Relaxed crystal structures

CsAgC2 (P42/mmc), relaxed in r2SCAN+rVV10:
{"group": "P4_2/mmc", "cell": {"a": 5.268, "c": 8.328}, "sites": [["Cs", "2f", 0.5, 0.5, 0.25], ["Ag", "2a", 0, 0, 0], ["C", "4j", 0.3823, 0, 0]]}

CsAgO2 (Cmcm), relaxed in r2SCAN+rVV10:
{"group": "Cmcm", "cell": {"a": 4.884, "b": 12.783, "c": 5.951}, "sites": [["Cs", "4c", 0, 0.3016, 0.25], ["Ag", "4c", 0, 0.0025, 0.25], ["O", "8f", 0, 0.1044, -0.0049]]}

CsAgF3 (I4/mcm), relaxed in r2SCAN+rVV10:
{"group": "I4/mcm", "cell": {"a": 6.374, "c": 8.56}, "sites": [["Cs", "4a", 0, 0, 0.25], ["Ag", "4d", 0, 0.5, 0], ["F", "4b", 0, 0.5, 0.25], ["F", "8h", 0.2309, 0.7309, 0]]}

Cs2AgCuO4 (Amm2), relaxed in r2SCAN+rVV10:
{"group": "Amm2", "cell": {"a": 5.707, "b": 5.079, "c": 12.401}, "sites": [["Cs", "2a", 0, 0, 0.301], ["Cs", "2b", 0.5, 0, 0.6846], ["Ag", "2a", 0, 0, -0.0023], ["Cu", "2b", 0.5, 0, 0.9933], ["O", "4c", 0.273, 0, 0.0973], ["O", "4c", 0.2649, 0, 0.8935]]}

Cs3Ag4C16F7 (Pm), relaxed in r2SCAN+rVV10:
{"group": "Pm", "cell": {"a": 4.24, "b": 4.884, "c": 20.962, "beta": 88.07}, "sites": [["C", "1a", 0.8829, 0, 0.0001], ["C", "1a", 0.2163, 0, 0.0001], ["C", "1b", 0.8833, 0.5, 0], ["C", "1b", 0.216, 0.5, 0.0001], ["C", "2c", 0.7162, 0.2503, 0.0001], ["C", "2c", 0.3828, 0.2503, 0.0002], ["C", "1a", 0.525, 0, 0.1609], ["C", "1a", 0.8599, 0, 0.1608], ["C", "1b", 0.5263, 0.5, 0.1586], ["C", "1b", 0.8593, 0.5, 0.1587], ["C", "2c", 0.3589, 0.2511, 0.1594], ["C", "2c", 0.0265, 0.251, 0.1594], ["Ag", "1a", 0.6646, 0, 0.2784], ["F", "1b", 0.6635, 0.5, 0.2962], ["F", "1a", 0.1566, 0, 0.3267], ["Ag", "1b", 0.1551, 0.5, 0.3428], ["F", "1b", 0.145, 0.5, 0.4519], ["Cs", "1a", 0.6401, 0, 0.4383], ["F", "1a", 0.6313, 0, 0.5722], ["Cs", "1b", 0.1139, 0.5, 0.5866], ["Ag", "1a", 0.5887, 0, 0.6793], ["F", "1b", 0.5944, 0.5, 0.695], ["F", "1a", 0.0835, 0, 0.7337], ["Ag", "1b", 0.0716, 0.5, 0.7507], ["F", "1b", 0.1481, 0.5, 0.8552], ["Cs", "1a", 0.5724, 0, 0.8405]]}

Cs3Ag4C16Cl7 (Pm), relaxed in r2SCAN+rVV10:
{"group": "Pm", "cell": {"a": 4.273, "b": 4.963, "c": 24.829, "beta": 88.37}, "sites": [["C", "1a", 0.8831, 0, -0.0006], ["C", "1a", 0.2169, 0, -0.0006], ["C", "1b", 0.8833, 0.5, 0], ["C", "1b", 0.2165, 0.5, 0], ["C", "2c", 0.7168, 0.2502, -0.0003], ["C", "2c", 0.3831, 0.2502, -0.0003], ["C", "1a", 0.5281, 0, 0.1355], ["C", "1a", 0.8628, 0, 0.1355], ["C", "1b", 0.529, 0.5, 0.1341], ["C", "1b", 0.8624, 0.5, 0.1341], ["C", "2c", 0.3621, 0.2506, 0.1346], ["C", "2c", 0.029, 0.2506, 0.1347], ["Ag", "1a", 0.6759, 0, 0.2476], ["Cl", "1b", 0.6738, 0.5, 0.2633], ["Cl", "1a", 0.1646, 0, 0.3174], ["Ag", "1b", 0.1614, 0.5, 0.3385], ["Cl", "1b", 0.1436, 0.5, 0.4442], ["Cs", "1a", 0.6466, 0, 0.4265], ["Cl", "1a", 0.6198, 0, 0.5647], ["Cs", "1b", 0.1165, 0.5, 0.5843], ["Ag", "1a", 0.6024, 0, 0.6684], ["Cl", "1b", 0.598, 0.5, 0.6948], ["Cl", "1a", 0.0905, 0, 0.7406], ["Ag", "1b", 0.0861, 0.5, 0.7663], ["Cl", "1b", 0.069, 0.5, 0.8692], ["Cs", "1a", 0.5718, 0, 0.8523]]}

CsAgC4Cl2 (Pm), relaxed in r2SCAN+rVV10:
{"group": "Pm", "cell": {"a": 4.279, "b": 4.967, "c": 28.361, "beta": 92.88}, "sites": [["C", "1a", 0.8836, 0, 0.0001], ["C", "1a", 0.2168, 0, 0.0001], ["C", "1b", 0.8833, 0.5, 0], ["C", "1b", 0.217, 0.5, 0], ["C", "2c", 0.717, 0.2498, 0.0001], ["C", "2c", 0.3833, 0.2498, 0.0001], ["C", "1a", 0.5924, 0, 0.1193], ["C", "1a", 0.927, 0, 0.1193], ["C", "1b", 0.5926, 0.5, 0.1181], ["C", "1b", 0.926, 0.5, 0.1181], ["C", "2c", 0.426, 0.2506, 0.1186], ["C", "2c", 0.0929, 0.2506, 0.1186], ["Ag", "1a", 0.7922, 0, 0.2184], ["Cl", "1b", 0.7968, 0.5, 0.2311], ["Cl", "1a", 0.3125, 0, 0.2789], ["Ag", "1b", 0.3188, 0.5, 0.2975], ["Cl", "1b", 0.3494, 0.5, 0.3896], ["Cs", "1a", 0.8446, 0, 0.375], ["Cl", "1a", 0.8824, 0, 0.4955], ["Cs", "1b", 0.3883, 0.5, 0.5133], ["Ag", "1a", 0.9126, 0, 0.5866], ["Cl", "1b", 0.9201, 0.5, 0.6094], ["Cl", "1a", 0.4334, 0, 0.6491], ["Ag", "1b", 0.4409, 0.5, 0.672], ["Cl", "1b", 0.4709, 0.5, 0.7624], ["Cs", "1a", 0.9659, 0, 0.7476], ["Cl", "1a", 0.0059, 0, 0.8715], ["Cs", "1b", 0.5092, 0.5, 0.8812]]}

Cs3Ag3C16Cl6 (Pm), relaxed in r2SCAN+rVV10:
{"group": "Pm", "cell": {"a": 4.277, "b": 4.943, "c": 23.872, "beta": 93.45}, "sites": [["C", "1a", 0.8828, 0, -0.0007], ["C", "1a", 0.2163, 0, -0.0007], ["C", "1b", 0.8833, 0.5, 0], ["C", "1b", 0.2163, 0.5, 0], ["C", "2c", 0.7164, 0.2502, -0.0004], ["C", "2c", 0.3829, 0.2502, -0.0004], ["C", "1a", 0.597, 0, 0.1406], ["C", "1a", 0.9306, 0, 0.1406], ["C", "1b", 0.5971, 0.5, 0.1404], ["C", "1b", 0.9304, 0.5, 0.1404], ["C", "2c", 0.4304, 0.25, 0.1404], ["C", "2c", 0.0971, 0.25, 0.1404], ["Cl", "1b", 0.3089, 0.5, 0.2757], ["Ag", "1b", 0.8246, 0.5, 0.3225], ["Cl", "1b", 0.86, 0.5, 0.4285], ["Cs", "1a", 0.3504, 0, 0.3998], ["Cl", "1a", 0.3984, 0, 0.5447], ["Cs", "1b", 0.9074, 0.5, 0.5717], ["Ag", "1a", 0.4351, 0, 0.6543], ["Cl", "1b", 0.4447, 0.5, 0.6828], ["Cl", "1a", 0.9601, 0, 0.7288], ["Ag", "1b", 0.9698, 0.5, 0.7578], ["Cl", "1b", 0.0054, 0.5, 0.8636], ["Cs", "1a", 0.5006, 0, 0.8492]]}

Cs3Ag3C16Cl6 (Pc), no spin, relaxed in r2SCAN+rVV10:
{"group": "Pa", "cell": {"a": 8.539, "b": 4.948, "c": 23.87, "beta": 93.51}, "sites": [["C", "2a", 0.4414, 0, -0.0007], ["C", "2a", 0.1082, 0, -0.0007], ["C", "2a", 0.4417, 0.5, -0.0001], ["C", "2a", 0.1082, 0.5, 0], ["C", "2a", 0.3583, 0.2502, -0.0004], ["C", "2a", 0.3583, 0.7498, -0.0004], ["C", "2a", 0.1915, 0.2502, -0.0004], ["C", "2a", 0.1915, 0.7498, -0.0004], ["C", "2a", 0.2974, -0.0001, 0.1407], ["C", "2a", 0.4642, 0.0001, 0.1407], ["C", "2a", 0.2974, 0.5001, 0.1406], ["C", "2a", 0.4642, 0.4999, 0.1406], ["C", "2a", 0.2142, 0.25, 0.1409], ["C", "2a", 0.2141, 0.75, 0.1404], ["C", "2a", 0.0475, 0.25, 0.1409], ["C", "2a", 0.0474, 0.75, 0.1404], ["Cl", "2a", 0.1504, 0.7011, 0.2772], ["Ag", "2a", 0.405, 0.5, 0.3041], ["Cl", "2a", 0.4248, 0.5, 0.4168], ["Cs", "2a", 0.1725, 0.0048, 0.4035], ["Cl", "2a", 0.1989, -0.0002, 0.5453], ["Cs", "2a", 0.4526, 0.5, 0.5667], ["Ag", "2a", 0.2179, 0, 0.6548], ["Cl", "2a", 0.2224, 0.5, 0.6803], ["Cl", "2a", 0.4808, 0, 0.7298], ["Ag", "2a", 0.4855, 0.5, 0.7567], ["Cl", "2a", 0.004, 0.5, 0.8633], ["Cs", "2a", 0.2516, 0, 0.8492]]}

Cs3Ag4C16Cl7 (Pm), relaxed in r2SCAN+rVV10:
{"group": "Pm", "cell": {"a": 4.266, "b": 4.966, "c": 25.339, "beta": 88.43}, "sites": [["C", "1a", 0.8833, 0, 0], ["C", "1a", 0.2171, 0, 0], ["C", "1b", 0.8836, 0.5, 0], ["C", "1b", 0.2168, 0.5, 0], ["C", "2c", 0.7171, 0.2502, 0], ["C", "2c", 0.3833, 0.2502, 0.0001], ["C", "1a", 0.5273, 0, 0.1333], ["C", "1a", 0.8616, 0, 0.1333], ["C", "1b", 0.5278, 0.5, 0.1321], ["C", "1b", 0.8613, 0.5, 0.1322], ["C", "2c", 0.3612, 0.2504, 0.1327], ["C", "2c", 0.0278, 0.2504, 0.1327], ["Ag", "1a", 0.6713, 0, 0.2555], ["Cl", "1b", 0.671, 0.5, 0.2577], ["Cl", "1a", 0.1599, 0, 0.3264], ["Ag", "1b", 0.1591, 0.5, 0.3301], ["Cl", "1b", 0.1419, 0.5, 0.436], ["Cs", "1a", 0.6404, 0, 0.4449], ["Ag", "1b", 0.1252, 0.5, 0.5392], ["Cl", "1a", 0.1223, 0, 0.5572], ["Cl", "1b", 0.6139, 0.5, 0.6089], ["Ag", "1a", 0.6103, 0, 0.631], ["Cl", "1a", 0.5938, 0, 0.7331], ["Cs", "1b", 0.0961, 0.5, 0.7189], ["Cl", "1b", 0.0742, 0.5, 0.8559], ["Cs", "1a", 0.5724, 0, 0.8671]]}

CsAgC4Cl2 (P21/m), relaxed in r2SCAN+rVV10:
{"group": "P2_1/m", "cell": {"a": 4.279, "b": 4.969, "c": 27.881, "beta": 88.5}, "sites": [["C", "2e", 0.1575, 0.25, 0.0606], ["C", "2e", 0.1578, 0.75, 0.06], ["C", "2e", 0.4912, 0.25, 0.0606], ["C", "2e", 0.4911, 0.75, 0.06], ["C", "4f", 0.9913, -0.0002, 0.0603], ["C", "4f", 0.6575, -0.0002, 0.0603], ["Cs", "2e", 0.8038, 0.25, 0.1917], ["Cl", "2e", 0.3064, 0.75, 0.1765], ["Ag", "2e", 0.2907, 0.75, 0.2679], ["Cl", "2e", 0.2867, 0.25, 0.2911], ["Cl", "2e", 0.7799, 0.75, 0.3311], ["Ag", "2e", 0.7758, 0.25, 0.355], ["Cs", "2e", 0.263, 0.75, 0.4289], ["Cl", "2e", 0.7598, 0.25, 0.4473]]}

CsAgC4Cl2 (P21/m), relaxed in r2SCAN+rVV10:
{"group": "P2_1/m", "cell": {"a": 4.28, "b": 4.97, "c": 55.603, "beta": 92.08}, "sites": [["C", "2e", 0.0152, 0.25, 0.0302], ["C", "2e", 0.0152, 0.75, 0.0302], ["C", "2e", 0.3488, 0.25, 0.0302], ["C", "2e", 0.3488, 0.75, 0.0302], ["C", "4f", -0.1512, 0, 0.0302], ["C", "4f", 0.5152, 0, 0.0302], ["C", "2e", 0.7124, 0.25, 0.0907], ["C", "2e", 0.712, 0.75, 0.0905], ["C", "2e", 0.3787, 0.25, 0.0907], ["C", "2e", 0.3789, 0.75, 0.0905], ["C", "4f", -0.1213, -0.0002, 0.0906], ["C", "4f", 0.2123, -0.0002, 0.0906], ["Cs", "2e", 0.0825, 0.25, 0.1564], ["Cl", "2e", 0.5789, 0.75, 0.1488], ["Ag", "2e", 0.6005, 0.75, 0.1947], ["Cl", "2e", 0.6061, 0.25, 0.2063], ["Cl", "2e", 0.1154, 0.75, 0.2263], ["Ag", "2e", 0.1212, 0.25, 0.2384], ["Cs", "2e", 0.6386, 0.75, 0.2753], ["Cl", "2e", 0.143, 0.25, 0.2846], ["Cl", "2e", 0.6748, 0.75, 0.3373], ["Cs", "2e", 0.1792, 0.25, 0.3468], ["Ag", "2e", 0.6964, 0.75, 0.3835], ["Cl", "2e", 0.7024, 0.25, 0.396], ["Cl", "2e", 0.2113, 0.75, 0.415], ["Ag", "2e", 0.2172, 0.25, 0.4276], ["Cs", "2e", 0.7343, 0.75, 0.4642], ["Cl", "2e", 0.2388, 0.25, 0.4737]]}
